Relaxed structures: MgPt5Al2

Films of MgPt5Al2 with (100) faces were cut to different thicknesses. Each has the bulk's composition, and bare surfaces. Indices refer to the conventional cell of the ordered crystal (I4/mmm). On the tetragonal axes of the simpler crystal in which Mg and Pt aren't told apart, (100) is of the type {110}. The in-plane lattice was held at the bulk's, and all atoms relaxed.

The (100) surface of MgPt5Al2 (I4/mmm), 4.0 Å film, relaxed in r2SCAN:
16
Lattice="4.0311 0 0 0 14.5943 0 0 0 15.0108" pbc="T T F"
Al 2.016 3.575 6.328
Al 2.016 11.021 6.328
Mg 2.016 7.295 6.401
Pt 0 5.024 6.486
Pt 0 9.572 6.485
Pt 0 2.069 6.613
Pt 0 12.527 6.615
Pt 2.016 -0.001 7.028
Pt 0 7.298 7.983
Pt 2.016 5.228 8.397
Pt 2.016 9.364 8.395
Pt 2.016 2.273 8.525
Pt 2.016 12.319 8.526
Mg 0 0.003 8.609
Al 0 3.722 8.683
Al 0 10.87 8.682

The (100) surface of MgPt5Al2 (I4/mmm), 4.0 Å film, relaxed in PBEsol:
16
Lattice="4.0179 0 0 0 14.533 0 0 0 15.0108" pbc="T T F"
Al 2.009 3.526 6.31
Mg 2.009 7.266 6.336
Al 2.009 11.008 6.31
Pt 0 4.984 6.476
Pt 0 9.55 6.476
Pt 0 2.012 6.661
Pt 0 12.522 6.662
Pt 2.009 0 7.056
Pt 0 7.267 7.955
Pt 2.009 5.255 8.35
Pt 2.009 9.278 8.349
Pt 2.009 2.283 8.534
Pt 2.009 12.25 8.535
Mg 0 0.001 8.675
Al 0 3.741 8.701
Al 0 10.792 8.701

The (100) surface of MgPt5Al2 (I4/mmm), 6.0 Å film, relaxed in r2SCAN:
24
Lattice="4.0311 0 0 0 14.5943 0 0 0 17.0197" pbc="T T F"
Al 2.016 3.592 6.327
Al 2.016 11.002 6.327
Pt 0 2.069 6.515
Pt 0 12.526 6.515
Pt 2.016 0 6.632
Pt 0 5.122 6.607
Pt 0 9.472 6.607
Mg 2.016 7.297 6.651
Mg 0 0 8.51
Pt 2.016 2.041 8.51
Al 0 3.556 8.51
Pt 2.016 5.246 8.51
Pt 0 7.297 8.51
Pt 2.016 9.348 8.51
Al 0 11.038 8.51
Pt 2.016 12.553 8.51
Pt 2.016 0 10.388
Pt 0 5.122 10.413
Mg 2.016 7.297 10.369
Pt 0 9.472 10.413
Pt 0 2.069 10.505
Pt 0 12.526 10.505
Al 2.016 3.592 10.693
Al 2.016 11.002 10.693

The (100) surface of MgPt5Al2 (I4/mmm), 6.0 Å film, relaxed in PBEsol:
24
Lattice="4.0179 0 0 0 14.533 0 0 0 17.0197" pbc="T T F"
Al 2.009 3.567 6.318
Al 2.009 10.966 6.318
Pt 0 2.014 6.543
Pt 0 12.519 6.543
Pt 2.009 0 6.628
Pt 0 5.108 6.616
Mg 2.009 7.266 6.623
Pt 0 9.425 6.616
Mg 0 0 8.51
Pt 2.009 2.027 8.51
Al 0 3.547 8.51
Pt 2.009 5.243 8.51
Pt 0 7.267 8.51
Pt 2.009 9.29 8.51
Al 0 10.986 8.51
Pt 2.009 12.506 8.51
Pt 2.009 0 10.392
Pt 0 5.108 10.404
Mg 2.009 7.267 10.397
Pt 0 9.425 10.404
Pt 0 2.014 10.477
Pt 0 12.519 10.477
Al 2.009 3.567 10.702
Al 2.009 10.966 10.702

The (100) surface of MgPt5Al2 (I4/mmm), 8.0 Å film, relaxed in r2SCAN:
32
Lattice="4.0311 0 0 0 14.5943 0 0 0 19.0287" pbc="T T F"
Al 2.016 3.521 6.288
Al 2.016 11.074 6.288
Pt 0 5.027 6.541
Mg 2.016 7.297 6.467
Pt 0 9.567 6.541
Pt 0 2.049 6.573
Pt 0 12.545 6.573
Pt 2.016 0 6.731
Pt 0 7.297 8.174
Al 0 3.592 8.537
Pt 2.016 5.302 8.465
Pt 2.016 9.293 8.465
Al 0 11.003 8.537
Mg 0 0 8.587
Pt 2.016 2.013 8.587
Pt 2.016 12.581 8.587
Pt 0 5.284 10.441
Mg 2.016 7.297 10.441
Pt 0 9.311 10.441
Al 2.016 3.706 10.491
Al 2.016 10.889 10.491
Pt 0 1.995 10.564
Pt 0 12.599 10.564
Pt 2.016 0 10.855
Pt 0 7.297 12.298
Pt 2.016 2.27 12.488
Pt 2.016 5.248 12.455
Pt 2.016 9.346 12.455
Pt 2.016 12.324 12.488
Mg 0 0 12.562
Al 0 3.776 12.74
Al 0 10.818 12.74

The (100) surface of MgPt5Al2 (I4/mmm), 8.0 Å film, relaxed in PBEsol:
32
Lattice="4.0179 0 0 0 14.533 0 0 0 19.0287" pbc="T T F"
Al 2.009 3.486 6.29
Al 2.009 11.047 6.29
Mg 2.009 7.266 6.453
Pt 0 2.003 6.602
Pt 0 5.011 6.551
Pt 0 9.522 6.551
Pt 0 12.53 6.602
Pt 2.009 0 6.729
Pt 0 7.266 8.198
Al 0 3.571 8.541
Pt 2.009 5.28 8.454
Pt 2.009 9.253 8.454
Al 0 10.962 8.541
Mg 0 0 8.619
Pt 2.009 1.989 8.603
Pt 2.009 12.544 8.603
Pt 0 5.277 10.426
Mg 2.009 7.267 10.41
Pt 0 9.256 10.426
Al 2.009 3.696 10.488
Al 2.009 10.837 10.488
Pt 0 1.986 10.575
Pt 0 12.547 10.575
Pt 2.009 0 10.831
Pt 0 7.267 12.299
Pt 2.009 5.264 12.426
Pt 2.009 9.269 12.426
Pt 2.009 2.255 12.478
Pt 2.009 12.278 12.478
Mg 0 0 12.575
Al 0 3.78 12.738
Al 0 10.753 12.738

The (100) surface of MgPt5Al2 (I4/mmm), 10.0 Å film, relaxed in r2SCAN:
40
Lattice="4.0311 0 0 0 14.5943 0 0 0 21.0376" pbc="T T F"
Al 2.016 3.594 6.28
Al 2.016 11.001 6.28
Pt 0 2.102 6.528
Pt 0 12.492 6.528
Pt 0 5.105 6.566
Mg 2.016 7.297 6.555
Pt 0 9.49 6.566
Pt 2.016 0 6.675
Pt 0 7.297 8.319
Mg 0 0 8.47
Pt 2.016 2.058 8.52
Al 0 3.634 8.521
Pt 2.016 5.277 8.534
Pt 2.016 9.317 8.534
Al 0 10.961 8.521
Pt 2.016 12.536 8.52
Pt 2.016 0 10.519
Pt 0 2.013 10.519
Al 2.016 3.661 10.519
Pt 0 5.329 10.519
Mg 2.016 7.297 10.519
Pt 0 9.265 10.519
Al 2.016 10.933 10.519
Pt 0 12.581 10.519
Pt 2.016 2.058 12.518
Al 0 3.634 12.517
Pt 2.016 5.277 12.503
Pt 2.016 9.317 12.503
Al 0 10.961 12.517
Pt 2.016 12.536 12.518
Mg 0 0 12.568
Pt 0 7.297 12.719
Pt 2.016 0 14.362
Pt 0 2.102 14.51
Pt 0 5.105 14.471
Mg 2.016 7.297 14.483
Pt 0 9.49 14.471
Pt 0 12.492 14.51
Al 2.016 3.594 14.758
Al 2.016 11.001 14.758

The (100) surface of MgPt5Al2 (I4/mmm), 10.0 Å film, relaxed in PBEsol:
40
Lattice="4.0179 0 0 0 14.533 0 0 0 21.0376" pbc="T T F"
Al 2.009 3.563 6.28
Al 2.009 10.97 6.279
Mg 2.009 7.267 6.536
Pt 0 2.054 6.562
Pt 0 5.089 6.581
Pt 0 9.444 6.581
Pt 0 12.479 6.562
Pt 2.009 0 6.681
Pt 0 7.266 8.336
Mg 0 0 8.497
Pt 2.009 2.043 8.531
Al 0 3.621 8.53
Pt 2.009 5.269 8.534
Pt 2.009 9.264 8.534
Al 0 10.912 8.53
Pt 2.009 12.49 8.531
Pt 2.009 0 10.519
Pt 0 1.998 10.519
Al 2.009 3.656 10.519
Pt 0 5.319 10.519
Mg 2.009 7.267 10.519
Pt 0 9.214 10.519
Al 2.009 10.877 10.519
Pt 0 12.535 10.519
Mg 0 0 12.541
Pt 2.009 2.043 12.506
Al 0 3.621 12.508
Pt 2.009 5.269 12.504
Pt 2.009 9.264 12.504
Al 0 10.912 12.508
Pt 2.009 12.49 12.506
Pt 0 7.267 12.701
Pt 2.009 0 14.356
Pt 0 2.054 14.475
Pt 0 5.089 14.456
Mg 2.009 7.267 14.502
Pt 0 9.444 14.456
Pt 0 12.479 14.475
Al 2.009 3.563 14.758
Al 2.009 10.97 14.758
